Relaxed structures from a DFT study of these cases:
- HfCl4 adsorbed on a full inhibitor layer of aniline (bound by aniline → C6H6N* + H*; 1.4 per nm²) on dried amorphous SiO2, with strained, exposed Si and 1.4 free OH per nm²
- the reaction O-H* + HfCl4 → O-HfCl3* + HCl at a full inhibitor layer of aniline (bound by aniline → C6H6N* + H*; 1.4 per nm²) on dried amorphous SiO2, with strained, exposed Si and 1.4 free OH per nm²
- the reaction HfCl4 → HfCl3* + Cl* at a full inhibitor layer of aniline (bound by aniline → C6H6N* + H*; 1.4 per nm²) on dried amorphous SiO2, with strained, exposed Si and 1.4 free OH per nm²
- the reaction [C6H5N]H* + HfCl4 → [C6H5N]HfCl3* + HCl at a full inhibitor layer of aniline (bound by aniline → C6H6N* + H*; 1.4 per nm²) on dried amorphous SiO2, with strained, exposed Si and 1.4 free OH per nm²
- HfCl4 adsorbed on a full inhibitor layer of aniline (bound by aniline → C6H6N* + H*; 1.4 per nm²), less one molecule per cell, on dried amorphous SiO2, with strained, exposed Si and 1.4 free OH per nm²
- the reaction HfCl4 → HfCl3* + Cl* at a full inhibitor layer of aniline (bound by aniline → C6H6N* + H*; 1.4 per nm²), less one molecule per cell, on dried amorphous SiO2, with strained, exposed Si and 1.4 free OH per nm²
- the reaction O-H* + HfCl4 → O-HfCl3* + HCl at a full inhibitor layer of aniline (bound by aniline → C6H6N* + H*; 1.4 per nm²), less one molecule per cell, on dried amorphous SiO2, with strained, exposed Si and 1.4 free OH per nm²
- the reaction [C6H5N]H* + HfCl4 → [C6H5N]HfCl3* + HCl at a full inhibitor layer of aniline (bound by aniline → C6H6N* + H*; 1.4 per nm²), less one molecule per cell, on dried amorphous SiO2, with strained, exposed Si and 1.4 free OH per nm²

They can include metastable forms and reference structures, such as a clean host or a free molecule. Learned potentials proposed many of the starting structures, and made any amorphous part.

A slab (C6H15NO58Si29), relaxed in r2SCAN+rVV10 with the first 34 atoms held:
109
Lattice="12.0481 0 0 -0.1842 12.0409 0 0 0 25" pbc="T T F"
H 6.495 8.504 6
H 1.397 2.37 6.221
H 5.891 4.253 6.189
H 11.44 11.547 6.235
O 0.269 11.591 6.618
O 0.771 2.226 6.933
O 8.161 3.645 7.092
H 10.633 4.226 7.212
Si 6.606 3.958 7.436
Si 6.571 8.685 7.449
Si 0.771 0.764 7.654
O 7.192 10.182 7.744
H 2.94 4.14 7.884
Si 9.444 3.98 8.027
O 5.941 2.668 8.148
O 7.549 7.546 8.092
O 5.076 8.57 8.086
O 2.237 0.405 8.21
O 6.488 5.182 8.481
O 9.145 0.083 8.704
O 11.695 0.874 8.784
O 9.067 5.368 8.81
O 3.884 10.753 8.875
O 9.703 2.679 8.951
Si 7.654 6.183 8.968
Si 7.948 10.878 9.001
Si 3.326 0.06 9.347
Si 10.2 1.178 9.301
Si 4.285 9.267 9.312
O 8.806 9.659 9.647
O 2.968 8.441 9.835
O 6.863 11.426 10.101
O 5.329 9.28 10.562
O 2.308 11.819 10.685
Si 2.944 4.263 9.357
O 2.968 5.862 9.481
O 4.483 1.149 9.652
Si 5.346 2.514 9.66
O 4.328 3.712 9.998
O 1.732 3.568 10.218
O 7.373 6.361 10.562
Si 2.857 7.016 10.578
O 6.523 2.625 10.79
O 10.337 1.027 10.883
Si 9.249 9.525 11.213
O 1.426 6.78 11.311
O 4.172 7.017 11.548
O 9.099 7.974 11.562
O 9.073 3.163 11.687
O 10.684 10.094 11.662
Si 7.087 11.515 11.681
Si 1.325 3.246 11.774
O 11.761 3.041 11.89
Si 7.786 7.109 11.933
Si 5.031 8.363 11.902
Si 10.38 2.209 11.99
Si 7.616 2.501 11.98
O 8.15 10.37 12.045
O 7.926 0.897 12.114
Si 2.068 0.235 12.197
O 2.083 1.881 12.269
O 6.495 7.969 12.451
O 5.787 11.46 12.631
O 0.371 11.821 12.565
O 1.726 4.564 12.672
Si 1.229 6.13 12.793
O 4.125 9.203 12.921
Si 11.398 10.64 13.025
O 8.213 6.251 13.242
O 2.892 11.562 13.268
O 10.176 1.448 13.382
O 7.173 2.978 13.459
O 11.795 6.119 13.462
O 0.25 9.42 13.589
O 2.015 7.245 13.697
H 4.045 4.222 13.937
H 6.26 5.258 13.88
Si 3.583 10.269 14.002
O 10.267 11.183 14.111
Si 9.279 0.311 14.204
Si 6.085 11.652 14.248
H 8.357 9.33 14.318
O 8.983 8.599 14.382
O 7.712 11.329 14.374
Si 1.269 8.495 14.459
Si 8.572 7.05 14.635
C 4.322 4.917 14.722
C 5.579 5.509 14.678
O 6.078 1.101 14.829
Si 7.251 2.242 14.937
O 2.474 9.497 14.928
O 4.893 10.737 14.881
Si 11.516 6.375 15.072
O 8.657 1.449 15.237
O 9.921 6.424 15.282
O 0.293 7.725 15.522
C 3.432 5.199 15.748
C 5.982 6.393 15.688
N 7.26 6.956 15.725
H 2.453 4.74 15.781
H 6.415 4.011 15.974
O 0.061 5.166 15.976
O 7.041 3.288 16.126
H 11.541 4.402 16.101
H 7.405 7.493 16.57
C 3.814 6.104 16.734
C 5.069 6.693 16.709
H 3.128 6.35 17.536
H 5.358 7.388 17.491

A slab (C6Cl4H15HfNO58Si29), relaxed in r2SCAN+rVV10 with the first 34 atoms held:
114
Lattice="12.0481 0 0 -0.1842 12.0409 0 0 0 27.5" pbc="T T F"
H 6.495 8.504 6
H 1.397 2.37 6.221
H 5.891 4.253 6.189
H 11.44 11.547 6.235
O 0.269 11.591 6.618
O 0.771 2.226 6.933
O 8.161 3.645 7.092
H 10.633 4.226 7.212
Si 6.606 3.958 7.436
Si 6.571 8.685 7.449
Si 0.771 0.764 7.654
O 7.192 10.182 7.743
H 2.94 4.14 7.884
Si 9.444 3.98 8.027
O 5.941 2.668 8.148
O 7.549 7.546 8.092
O 5.076 8.57 8.086
O 2.237 0.405 8.21
O 6.488 5.182 8.481
O 9.145 0.083 8.704
O 11.695 0.874 8.784
O 9.067 5.368 8.81
O 3.884 10.753 8.875
O 9.703 2.679 8.951
Si 7.654 6.183 8.968
Si 7.948 10.878 9
Si 3.326 0.06 9.347
Si 10.2 1.178 9.301
Si 4.285 9.267 9.312
O 8.806 9.659 9.647
O 2.968 8.441 9.835
O 6.863 11.426 10.101
O 5.329 9.28 10.562
O 2.308 11.819 10.685
Si 2.94 4.259 9.354
O 2.975 5.859 9.474
O 4.487 1.148 9.655
Si 5.346 2.518 9.66
O 4.321 3.708 9.998
O 1.724 3.563 10.209
O 7.38 6.373 10.556
Si 2.858 7.015 10.566
O 6.524 2.661 10.79
O 10.341 1.028 10.881
Si 9.225 9.531 11.224
O 1.414 6.786 11.275
O 4.156 7.019 11.555
O 9.088 7.985 11.604
O 9.09 3.17 11.701
O 10.665 10.11 11.65
Si 7.076 11.532 11.683
Si 1.331 3.241 11.77
O 11.77 3.031 11.907
Si 7.785 7.092 11.946
Si 5.034 8.358 11.905
Si 10.388 2.198 11.996
Si 7.624 2.519 11.97
O 8.131 10.384 12.048
O 7.92 0.92 12.084
Si 2.063 0.237 12.194
O 2.094 1.882 12.265
O 6.479 7.92 12.464
O 1.742 4.572 12.649
O 5.777 11.512 12.642
O 0.359 11.838 12.555
Si 1.218 6.128 12.745
O 4.145 9.21 12.931
Si 11.394 10.648 13.004
O 8.223 6.14 13.188
O 2.876 11.556 13.267
O 10.177 1.408 13.371
O 11.772 6.113 13.388
O 7.191 2.989 13.466
O 0.26 9.425 13.536
O 1.988 7.229 13.68
Si 3.579 10.272 14.004
O 10.269 11.143 14.122
Si 9.292 0.282 14.213
H 5.748 5.052 14.35
Si 6.082 11.681 14.262
O 8.777 8.335 14.419
Si 1.248 8.494 14.427
O 7.704 11.372 14.367
Si 8.599 6.749 14.659
H 3.314 4.965 14.824
O 6.096 1.139 14.879
Si 7.309 2.231 14.918
O 2.46 9.483 14.911
O 4.874 10.78 14.886
Si 11.603 6.286 15.02
O 8.692 1.449 15.241
C 5.329 5.598 15.191
H 8.759 8.949 15.167
O 9.995 6.101 15.291
C 3.962 5.571 15.445
O 0.217 7.729 15.452
O 0.373 5.153 15.813
N 7.589 6.229 15.909
C 6.181 6.345 16.019
O 7.163 3.37 16.094
H 6.328 3.876 16.054
H 11.929 4.41 16.192
C 3.426 6.313 16.492
H 2.365 6.264 16.697
C 5.63 7.126 17.037
Cl 10.246 3.34 17.071
Hf 8.619 5.064 17.247
C 4.262 7.11 17.265
Cl 8.72 9.789 17.31
H 6.291 7.718 17.658
H 9.21 8.671 17.77
H 3.849 7.708 18.068
Cl 9.895 6.672 18.441
Cl 7.169 4.549 18.981

A slab (C6Cl3H14HfNO58Si29), relaxed in r2SCAN+rVV10 with the first 34 atoms held:
112
Lattice="12.0481 0 0 -0.1842 12.0409 0 0 0 27.5" pbc="T T F"
H 6.495 8.504 6
H 1.397 2.37 6.221
H 5.891 4.253 6.189
H 11.44 11.547 6.235
O 0.269 11.591 6.618
O 0.771 2.226 6.933
O 8.161 3.645 7.092
H 10.633 4.226 7.212
Si 6.606 3.958 7.436
Si 6.571 8.685 7.449
Si 0.771 0.764 7.654
O 7.192 10.182 7.743
H 2.94 4.14 7.884
Si 9.444 3.98 8.027
O 5.941 2.668 8.148
O 7.549 7.546 8.092
O 5.076 8.57 8.086
O 2.237 0.405 8.21
O 6.488 5.182 8.481
O 9.145 0.083 8.704
O 11.695 0.874 8.784
O 9.067 5.368 8.81
O 3.884 10.753 8.875
O 9.703 2.679 8.951
Si 7.654 6.183 8.968
Si 7.948 10.878 9
Si 3.326 0.06 9.347
Si 10.2 1.178 9.301
Si 4.285 9.267 9.312
O 8.806 9.659 9.647
O 2.968 8.441 9.835
O 6.863 11.426 10.101
O 5.329 9.28 10.562
O 2.308 11.819 10.685
Si 2.945 4.259 9.354
O 2.981 5.859 9.472
O 4.486 1.147 9.654
Si 5.347 2.515 9.66
O 4.325 3.708 10
O 1.728 3.564 10.209
O 7.382 6.374 10.557
Si 2.858 7.014 10.564
O 6.528 2.645 10.788
O 10.337 1.027 10.881
Si 9.226 9.53 11.223
O 1.414 6.782 11.27
O 4.157 7.018 11.554
O 9.088 7.986 11.609
O 10.666 10.11 11.647
O 9.087 3.166 11.706
Si 7.076 11.529 11.684
Si 1.331 3.242 11.769
O 11.769 3.034 11.899
Si 7.784 7.093 11.948
Si 5.032 8.357 11.904
Si 10.39 2.199 11.996
Si 7.621 2.516 11.975
O 8.133 10.384 12.049
O 7.921 0.913 12.105
Si 2.062 0.237 12.194
O 2.091 1.881 12.264
O 6.478 7.923 12.464
O 1.742 4.571 12.648
O 5.776 11.502 12.639
O 0.357 11.838 12.555
Si 1.217 6.127 12.742
O 4.14 9.209 12.928
Si 11.391 10.649 13.003
O 8.219 6.144 13.192
O 2.874 11.555 13.267
O 10.189 1.405 13.37
O 11.772 6.114 13.385
O 7.175 2.995 13.462
O 0.253 9.427 13.541
O 1.987 7.233 13.673
Si 3.574 10.269 14.003
O 10.256 11.14 14.117
Si 9.28 0.287 14.197
H 5.739 5.052 14.347
Si 6.077 11.674 14.26
O 8.758 8.331 14.428
Si 1.244 8.492 14.426
O 7.698 11.358 14.379
Si 8.589 6.738 14.672
H 3.303 4.972 14.816
O 6.086 1.133 14.866
Si 7.29 2.234 14.915
O 2.456 9.481 14.91
O 4.871 10.771 14.885
Si 11.6 6.282 15.018
H 8.729 8.973 15.14
O 8.678 1.453 15.218
C 5.321 5.595 15.19
O 9.994 6.105 15.286
C 3.953 5.572 15.443
O 0.216 7.726 15.449
O 0.367 5.144 15.806
N 7.582 6.215 15.915
C 6.175 6.329 16.026
O 7.141 3.352 16.102
H 6.309 3.86 16.081
H 11.916 4.415 16.206
C 3.418 6.304 16.496
H 2.357 6.257 16.699
Cl 10.234 3.339 17.069
C 5.625 7.099 17.053
Hf 8.637 5.09 17.283
C 4.256 7.088 17.28
H 6.288 7.674 17.689
H 3.845 7.676 18.091
Cl 9.886 6.696 18.429
Cl 7.164 4.544 18.99
